Relaxed structures from a DFT study of C on In's site at the P core of the 30° Shockley partial in InP (F-43m)

They can include metastable forms and reference structures, such as a clean host or a free molecule. Learned potentials proposed many of the starting structures, and made any amorphous part.

The defect in the dipole's cell (CIn287P288, charge -1), relaxed in r2SCAN:
576
Lattice="22.3452 -20.4671 0.9988 21.172 20.4671 -0.9253 0 0 16.707" pbc="T T T"
P 12.994 9.761 -0.396
In 29.903 10.674 -0.356
In 27.548 7.229 -0.266
P 27.513 9.786 -0.271
In 15.423 10.619 -0.274
P 15.466 13.184 -0.252
P 17.895 6.389 -0.224
P 25.143 6.375 -0.202
In 20.315 7.235 -0.193
P 20.297 9.795 -0.212
In 22.713 10.659 -0.214
P 22.737 13.222 -0.18
In 17.893 14.042 -0.181
In 25.148 14.113 -0.225
P 25.237 16.684 -0.15
In 17.956 3.833 -0.15
P 17.978 16.601 -0.09
In 20.408 17.472 -0.079
In 15.773 0.435 0.021
In 22.93 0.409 0.026
P 13.409 -0.469 0.136
P 18.279 -3.83 0.209
In 20.688 -2.988 0.176
In 27.995 -2.987 0.237
In 13.48 -3.026 0.287
P 30.529 -7.246 0.398
In 11.135 -6.454 0.447
P 11.113 -3.922 0.432
P 32.976 -3.749 0.367
In 32.947 -6.331 0.486
P 8.722 -7.25 0.596
In 6.456 -2.779 0.587
P 6.787 -0.117 0.685
In 35.419 -2.929 0.842
In 4.276 0.54 0.84
P 42.999 -0.437 1.07
In 40.6 0.424 1.153
P 4.432 3.059 1.247
P 35.625 -0.395 1.272
In 6.918 3.762 1.36
P 6.945 6.334 1.44
In 35.928 3.89 1.51
P 35.966 6.444 1.548
In 9.364 7.191 1.637
P 33.522 3.127 1.68
In 31.143 7.298 1.689
P 31.124 9.846 1.71
In 11.794 10.666 1.671
P 11.914 2.919 1.783
P 14.246 6.385 1.778
P 28.761 6.389 1.816
P 16.659 9.792 1.824
In 26.313 10.649 1.82
P 9.979 -0.604 1.871
In 14.312 3.831 1.87
In 28.825 3.827 1.88
P 21.524 6.377 1.901
In 16.67 7.233 1.855
In 23.936 7.23 1.885
P 23.907 9.789 1.871
In 19.081 10.643 1.873
P 19.108 13.202 1.908
P 26.306 13.207 1.853
In 21.526 14.065 1.914
In 24.026 17.507 1.946
P 31.265 -0.458 1.973
P 19.176 2.975 1.958
P 26.425 2.966 1.953
In 21.591 3.82 1.969
P 21.607 16.624 2.001
P 24.169 -0.449 2.111
In 19.313 0.422 2.128
In 26.571 0.411 2.07
In 21.954 -16.626 2.243
P 16.903 -0.423 2.17
In 12.254 0.419 2.222
P 19.542 -17.482 2.291
P 22.011 -14.066 2.337
In 24.43 -13.222 2.342
In 21.99 -6.397 2.346
P 21.92 -3.84 2.268
In 17.071 -2.977 2.295
In 24.337 -3.002 2.275
In 33.511 0.659 2.324
In 17.199 -13.19 2.393
P 24.446 -10.66 2.379
P 17.196 -10.634 2.423
In 19.606 -9.794 2.378
In 26.874 -9.834 2.425
P 26.858 -7.269 2.392
P 19.576 -7.237 2.361
In 14.733 -6.392 2.44
P 14.673 -3.835 2.394
P 29.231 -3.848 2.358
In 31.652 -2.956 2.391
In 12.36 -9.779 2.541
In 29.278 -6.407 2.465
In 9.956 -3.081 2.534
P 31.73 -10.698 2.574
P 12.325 -7.223 2.564
P 34.165 -7.224 2.602
In 7.515 -6.359 2.674
P 7.522 -3.794 2.692
In 36.6 -6.399 2.823
P 36.665 -3.839 2.911
In 39.115 -3.006 3.002
P 3.134 -0.401 2.97
In 7.854 0.446 2.954
In 0.699 0.426 3.095
P 39.383 -0.456 3.216
In 36.991 0.378 3.339
P 8.162 2.948 3.479
P 37.102 2.965 3.563
In 34.769 7.285 3.65
In 10.606 3.735 3.802
In 32.379 3.988 3.795
P 10.595 6.319 3.754
P 32.342 6.518 3.78
In 13.006 7.22 3.85
P 13.012 9.793 3.78
In 29.915 10.681 3.803
In 27.553 7.241 3.904
P 27.519 9.798 3.899
In 15.436 10.643 3.903
P 15.463 13.207 3.924
P 15.535 2.971 3.992
P 30.034 2.966 3.955
In 17.957 3.82 4.038
In 25.214 3.82 4.033
P 17.889 6.377 3.956
P 25.149 6.379 3.97
In 20.308 7.225 3.985
P 20.287 9.783 3.964
In 22.701 10.639 3.964
P 22.714 13.197 3.998
In 17.89 14.05 3.998
In 25.121 14.063 3.957
P 25.182 16.623 4.03
In 30.122 0.385 4.101
P 22.811 2.965 4.064
P 17.961 16.608 4.095
In 20.387 17.475 4.095
P 27.73 -0.457 4.196
P 20.561 -0.438 4.205
In 22.961 0.411 4.188
P 23.151 -17.479 4.331
In 25.563 -16.607 4.348
In 20.705 -2.991 4.349
In 15.674 0.425 4.259
In 18.325 -16.628 4.388
P 25.635 -14.051 4.442
In 20.8 -13.212 4.43
P 23.204 -7.248 4.443
P 25.561 -3.858 4.383
P 18.299 -3.836 4.378
In 27.981 -3.001 4.421
P 13.252 -0.44 4.418
P 18.389 -14.062 4.47
In 28.07 -13.237 4.512
P 28.098 -10.668 4.529
P 20.81 -10.65 4.466
In 15.993 -9.792 4.521
In 23.228 -9.808 4.464
P 15.96 -7.239 4.513
In 18.365 -6.391 4.45
In 25.628 -6.417 4.47
P 32.992 -3.731 4.54
In 13.474 -2.992 4.489
P 13.587 -10.636 4.599
In 30.521 -9.804 4.64
P 30.534 -7.229 4.574
P 8.716 -7.23 4.748
In 11.112 -6.368 4.666
In 32.954 -6.316 4.66
P 11.067 -3.79 4.709
In 6.427 -3.002 4.871
In 35.461 -2.968 5.01
P 6.71 -0.451 5.051
In 4.291 0.439 5.117
In 33.598 0.656 5.123
P 42.939 -0.432 5.227
In 40.536 0.426 5.336
P 4.453 2.991 5.42
P 35.847 -0.468 5.471
In 6.889 3.835 5.522
P 6.935 6.392 5.621
In 35.953 3.905 5.667
P 35.971 6.457 5.731
In 9.369 7.209 5.808
In 11.797 10.677 5.846
P 33.565 3.109 5.853
In 31.134 7.301 5.884
P 31.119 9.844 5.883
P 11.854 2.885 5.964
In 28.811 3.828 6.022
P 14.233 6.361 5.959
P 28.752 6.388 5.987
In 16.658 7.218 6.032
P 16.649 9.779 5.998
P 23.899 9.774 6.048
In 26.307 10.622 5.999
P 26.295 13.174 6.034
P 19.191 2.974 6.138
P 26.414 2.964 6.126
In 14.278 3.795 6.055
In 21.602 3.818 6.147
P 21.525 6.373 6.077
In 23.937 7.219 6.06
In 19.071 10.628 6.05
P 19.093 13.186 6.082
In 21.507 14.047 6.092
In 23.98 17.478 6.131
P 31.472 -0.382 6.176
P 21.569 16.604 6.172
P 24.138 -0.456 6.303
P 16.973 -0.438 6.305
In 19.363 0.423 6.281
In 26.53 0.408 6.27
In 21.934 -16.622 6.423
P 19.522 -17.48 6.466
P 22.006 -14.061 6.512
In 24.422 -13.204 6.53
P 19.57 -7.234 6.548
In 21.987 -6.399 6.53
P 14.707 -3.858 6.549
P 21.913 -3.842 6.456
P 29.259 -3.82 6.532
In 17.096 -2.991 6.466
In 24.331 -3.008 6.459
In 17.205 -13.183 6.571
P 17.194 -10.627 6.611
P 24.447 -10.645 6.558
In 19.606 -9.791 6.561
In 26.876 -9.815 6.611
P 26.869 -7.251 6.572
In 14.75 -6.412 6.609
In 29.291 -6.385 6.643
In 31.683 -2.908 6.567
In 12.101 0.396 6.594
P 31.732 -10.683 6.749
In 12.37 -9.827 6.695
P 12.355 -7.283 6.694
P 34.164 -7.215 6.778
In 7.527 -6.46 6.878
P 7.527 -3.92 6.95
In 9.923 -3.109 6.92
In 36.599 -6.398 7.012
P 36.652 -3.839 7.117
In 39.094 -2.987 7.188
P 2.993 -0.428 7.153
In 7.688 0.455 7.244
In 0.606 0.434 7.256
P 39.335 -0.435 7.43
In 36.938 0.456 7.587
P 8.095 2.966 7.622
P 9.93 -0.64 7.735
P 37.101 3.014 7.751
In 34.756 7.29 7.838
In 32.363 3.907 7.944
P 10.576 6.322 7.926
P 32.347 6.462 7.948
In 10.56 3.741 7.973
In 12.994 7.217 8.022
P 13.004 9.79 7.955
In 29.906 10.632 7.991
P 29.997 2.998 8.122
P 17.892 6.386 8.132
In 27.546 7.214 8.087
P 20.281 9.779 8.142
P 27.509 9.768 8.08
In 15.432 10.631 8.079
In 22.694 10.626 8.141
P 15.464 13.193 8.101
In 25.101 14.031 8.133
In 30.175 0.449 8.207
P 15.555 2.974 8.164
P 22.809 2.96 8.248
In 17.965 3.834 8.208
In 25.215 3.812 8.216
P 25.139 6.367 8.151
In 20.311 7.224 8.161
P 22.693 13.18 8.175
In 17.888 14.043 8.173
P 25.122 16.58 8.207
P 27.78 -0.442 8.343
P 17.958 16.6 8.262
In 20.381 17.47 8.275
P 20.528 -0.436 8.41
In 15.846 0.439 8.407
In 22.935 0.405 8.384
P 23.14 -17.477 8.5
In 25.566 -16.623 8.509
In 20.692 -2.989 8.536
P 13.512 -0.479 8.53
In 18.335 -16.618 8.573
P 18.394 -14.056 8.649
P 25.635 -14.064 8.613
In 20.806 -13.209 8.612
P 20.818 -10.648 8.644
P 23.213 -7.247 8.622
In 18.351 -6.388 8.638
P 25.575 -3.855 8.561
P 18.282 -3.83 8.577
In 27.994 -2.989 8.592
In 28.064 -13.232 8.711
P 28.095 -10.665 8.715
In 15.975 -9.787 8.707
In 23.236 -9.807 8.65
P 15.941 -7.229 8.712
In 25.638 -6.417 8.655
P 32.979 -3.741 8.721
In 13.536 -3.034 8.659
P 13.563 -10.618 8.802
In 30.519 -9.805 8.82
P 30.53 -7.231 8.753
In 11.171 -6.568 8.833
In 32.951 -6.321 8.84
P 8.736 -7.301 8.943
P 11.22 -4.056 8.853
In 6.343 -3.022 9.039
In 35.423 -2.923 9.195
P 6.383 -0.469 9.183
In 4.057 0.442 9.322
P 42.962 -0.441 9.435
In 40.573 0.424 9.508
P 35.633 -0.39 9.621
P 4.41 2.979 9.6
In 6.866 3.794 9.716
P 6.925 6.357 9.812
In 35.927 3.889 9.865
P 35.965 6.442 9.908
P 9.944 -0.643 9.976
P 33.521 3.128 10.034
In 9.354 7.197 9.99
In 31.143 7.291 10.047
In 11.791 10.669 10.026
P 11.884 2.915 10.096
P 14.239 6.38 10.128
P 31.124 9.836 10.072
In 14.287 3.822 10.213
In 28.824 3.825 10.236
P 28.759 6.385 10.172
In 16.662 7.225 10.21
In 23.932 7.217 10.241
P 16.648 9.783 10.179
P 23.898 9.771 10.226
In 19.069 10.63 10.23
In 26.307 10.62 10.176
P 26.298 13.169 10.204
P 31.267 -0.457 10.328
P 19.176 2.972 10.319
P 26.425 2.964 10.309
In 21.59 3.815 10.326
P 21.52 6.37 10.257
P 19.086 13.187 10.264
In 21.502 14.04 10.274
In 23.962 17.462 10.318
In 26.572 0.409 10.426
P 21.551 16.595 10.356
P 24.171 -0.451 10.47
In 12.202 0.396 10.527
In 19.326 0.422 10.503
P 19.53 -17.482 10.645
In 21.941 -16.624 10.604
P 21.922 -3.841 10.627
In 24.339 -3.004 10.632
P 16.921 -0.422 10.567
P 22.011 -14.065 10.694
In 17.198 -13.191 10.748
In 24.435 -13.228 10.718
P 24.449 -10.666 10.741
In 19.606 -9.796 10.734
P 19.577 -7.239 10.719
In 21.99 -6.398 10.702
P 29.232 -3.85 10.715
In 17.076 -2.976 10.669
In 31.652 -2.957 10.747
In 33.515 0.659 10.676
P 17.195 -10.636 10.781
In 26.881 -9.849 10.814
P 26.861 -7.28 10.76
In 14.728 -6.385 10.812
In 29.278 -6.41 10.826
P 14.678 -3.827 10.792
In 9.955 -3.095 10.833
P 31.725 -10.693 10.928
In 12.362 -9.792 10.924
P 12.33 -7.238 10.981
P 34.162 -7.222 10.957
In 7.527 -6.452 11.035
P 7.557 -3.921 11.06
In 36.597 -6.399 11.179
In 7.742 0.302 11.204
P 36.661 -3.839 11.267
In 39.11 -3.007 11.363
P 2.979 -0.456 11.431
In 0.604 0.425 11.498
P 39.38 -0.458 11.583
In 36.989 0.374 11.698
P 8.134 2.83 11.743
P 37.099 2.96 11.919
In 34.769 7.282 12.013
In 10.546 3.714 12.102
P 10.573 6.3 12.097
P 32.341 6.518 12.141
P 13.001 9.781 12.133
In 32.379 3.988 12.152
In 12.986 7.205 12.196
In 29.922 10.674 12.171
P 15.508 2.973 12.342
P 30.035 2.966 12.312
P 17.88 6.371 12.311
P 25.149 6.378 12.327
In 20.3 7.217 12.34
In 27.554 7.241 12.262
P 20.28 9.774 12.319
P 27.522 9.797 12.26
In 15.425 10.635 12.258
In 22.695 10.628 12.317
P 15.455 13.199 12.28
P 22.709 13.183 12.349
In 25.118 14.048 12.304
P 22.811 2.965 12.421
In 17.938 3.813 12.39
In 25.214 3.82 12.389
In 17.882 14.042 12.357
P 25.169 16.594 12.367
In 22.965 0.412 12.548
In 30.124 0.385 12.455
P 17.952 16.6 12.457
In 20.378 17.464 12.465
P 27.732 -0.458 12.552
P 20.567 -0.44 12.575
In 15.602 0.427 12.612
P 23.135 -17.484 12.685
In 25.57 -16.653 12.708
In 18.321 -16.63 12.745
P 25.563 -3.86 12.74
P 18.303 -3.838 12.745
In 20.707 -2.993 12.709
P 18.387 -14.065 12.824
P 25.642 -14.09 12.808
In 20.798 -13.214 12.786
P 20.81 -10.652 12.82
In 23.227 -9.809 12.821
P 23.205 -7.249 12.798
In 18.366 -6.393 12.809
In 25.63 -6.418 12.829
In 27.982 -3.002 12.777
In 13.411 -2.948 12.848
P 13.144 -0.395 12.786
In 28.095 -13.324 12.946
P 28.105 -10.732 12.912
In 15.993 -9.791 12.88
P 15.962 -7.238 12.876
P 30.531 -7.249 12.933
P 32.989 -3.741 12.897
P 13.59 -10.64 12.976
In 30.515 -9.829 13.007
In 11.078 -6.277 13.04
In 32.949 -6.328 13.019
P 8.722 -7.243 13.13
P 10.985 -3.675 13.098
In 6.378 -2.928 13.11
In 35.458 -2.974 13.369
P 6.865 -0.488 13.44
In 4.445 0.329 13.427
In 33.599 0.651 13.477
P 42.907 -0.445 13.636
In 40.516 0.424 13.718
P 35.846 -0.474 13.831
P 4.443 2.9 13.763
In 6.939 3.49 13.932
In 35.953 3.898 14.024
P 6.965 6.155 14.023
P 35.974 6.449 14.088
P 33.566 3.104 14.208
In 9.338 7.14 14.174
In 31.136 7.309 14.245
In 11.782 10.647 14.204
P 11.798 2.956 14.307
P 14.221 6.365 14.309
P 28.755 6.394 14.345
P 31.12 9.854 14.254
In 14.25 3.804 14.401
In 28.813 3.833 14.378
P 21.524 6.374 14.431
In 16.65 7.218 14.386
In 23.936 7.224 14.415
P 16.648 9.779 14.352
P 23.902 9.78 14.403
In 19.072 10.629 14.406
In 26.308 10.636 14.356
P 19.102 13.188 14.437
P 26.298 13.188 14.389
In 21.52 14.05 14.445
P 31.473 -0.386 14.53
P 19.181 2.974 14.488
P 26.416 2.967 14.482
In 21.595 3.818 14.5
P 21.598 16.606 14.528
In 24.016 17.484 14.484
P 16.934 -0.435 14.645
In 19.334 0.422 14.632
In 26.535 0.411 14.625
P 24.144 -0.453 14.659
P 19.519 -17.482 14.823
In 21.934 -16.627 14.78
P 21.918 -3.843 14.81
In 17.071 -2.987 14.816
In 24.333 -3.004 14.812
P 22.002 -14.065 14.868
In 17.206 -13.187 14.925
In 24.42 -13.213 14.877
P 24.447 -10.652 14.91
In 19.608 -9.794 14.914
P 26.869 -7.264 14.927
P 19.575 -7.237 14.901
In 21.988 -6.399 14.882
P 14.675 -3.838 14.892
P 29.259 -3.827 14.887
In 31.681 -2.913 14.922
P 17.198 -10.632 14.963
In 26.88 -9.831 14.968
P 12.335 -7.236 15.046
In 14.738 -6.391 14.958
In 29.29 -6.393 14.997
In 11.938 0.497 14.98
P 31.721 -10.737 15.109
In 12.36 -9.789 15.051
P 34.156 -7.239 15.135
In 7.52 -6.411 15.233
P 7.46 -3.872 15.23
In 9.737 -2.802 15.291
In 36.59 -6.41 15.37
P 36.649 -3.85 15.475
P 3.08 -0.427 15.491
In 39.092 -2.995 15.551
In 0.68 0.428 15.609
P 39.324 -0.442 15.806
In 36.931 0.453 15.951
P 8.113 2.482 16.126
P 37.103 3.01 16.107
In 34.756 7.294 16.185
P 9.587 -0.257 16.347
In 32.364 3.906 16.298
P 10.547 6.245 16.294
P 32.35 6.462 16.304
C 8.097 0.702 16.412
In 10.5 3.639 16.394
In 12.966 7.177 16.38
P 15.538 2.979 16.506
P 29.998 2.999 16.475
In 30.177 0.45 16.559
P 22.809 2.964 16.599
In 25.215 3.819 16.569
P 27.783 -0.441 16.696
In 25.584 -16.624 16.827
P 20.521 -0.435 16.75
P 23.158 -17.479 16.85
In 18.337 -16.62 16.93
P 25.575 -3.851 16.912
P 18.393 -14.058 17.003
P 25.64 -14.066 16.954
In 28.089 -13.285 17.032
In 20.803 -13.211 16.964
P 20.817 -10.65 16.997
In 23.232 -9.806 16.996
P 15.942 -7.229 17.049
P 23.213 -7.247 16.973
In 18.352 -6.388 16.985
In 25.635 -6.411 16.999
P 28.101 -10.706 17.059
P 13.566 -10.614 17.14
In 15.978 -9.786 17.054
In 30.517 -9.824 17.168
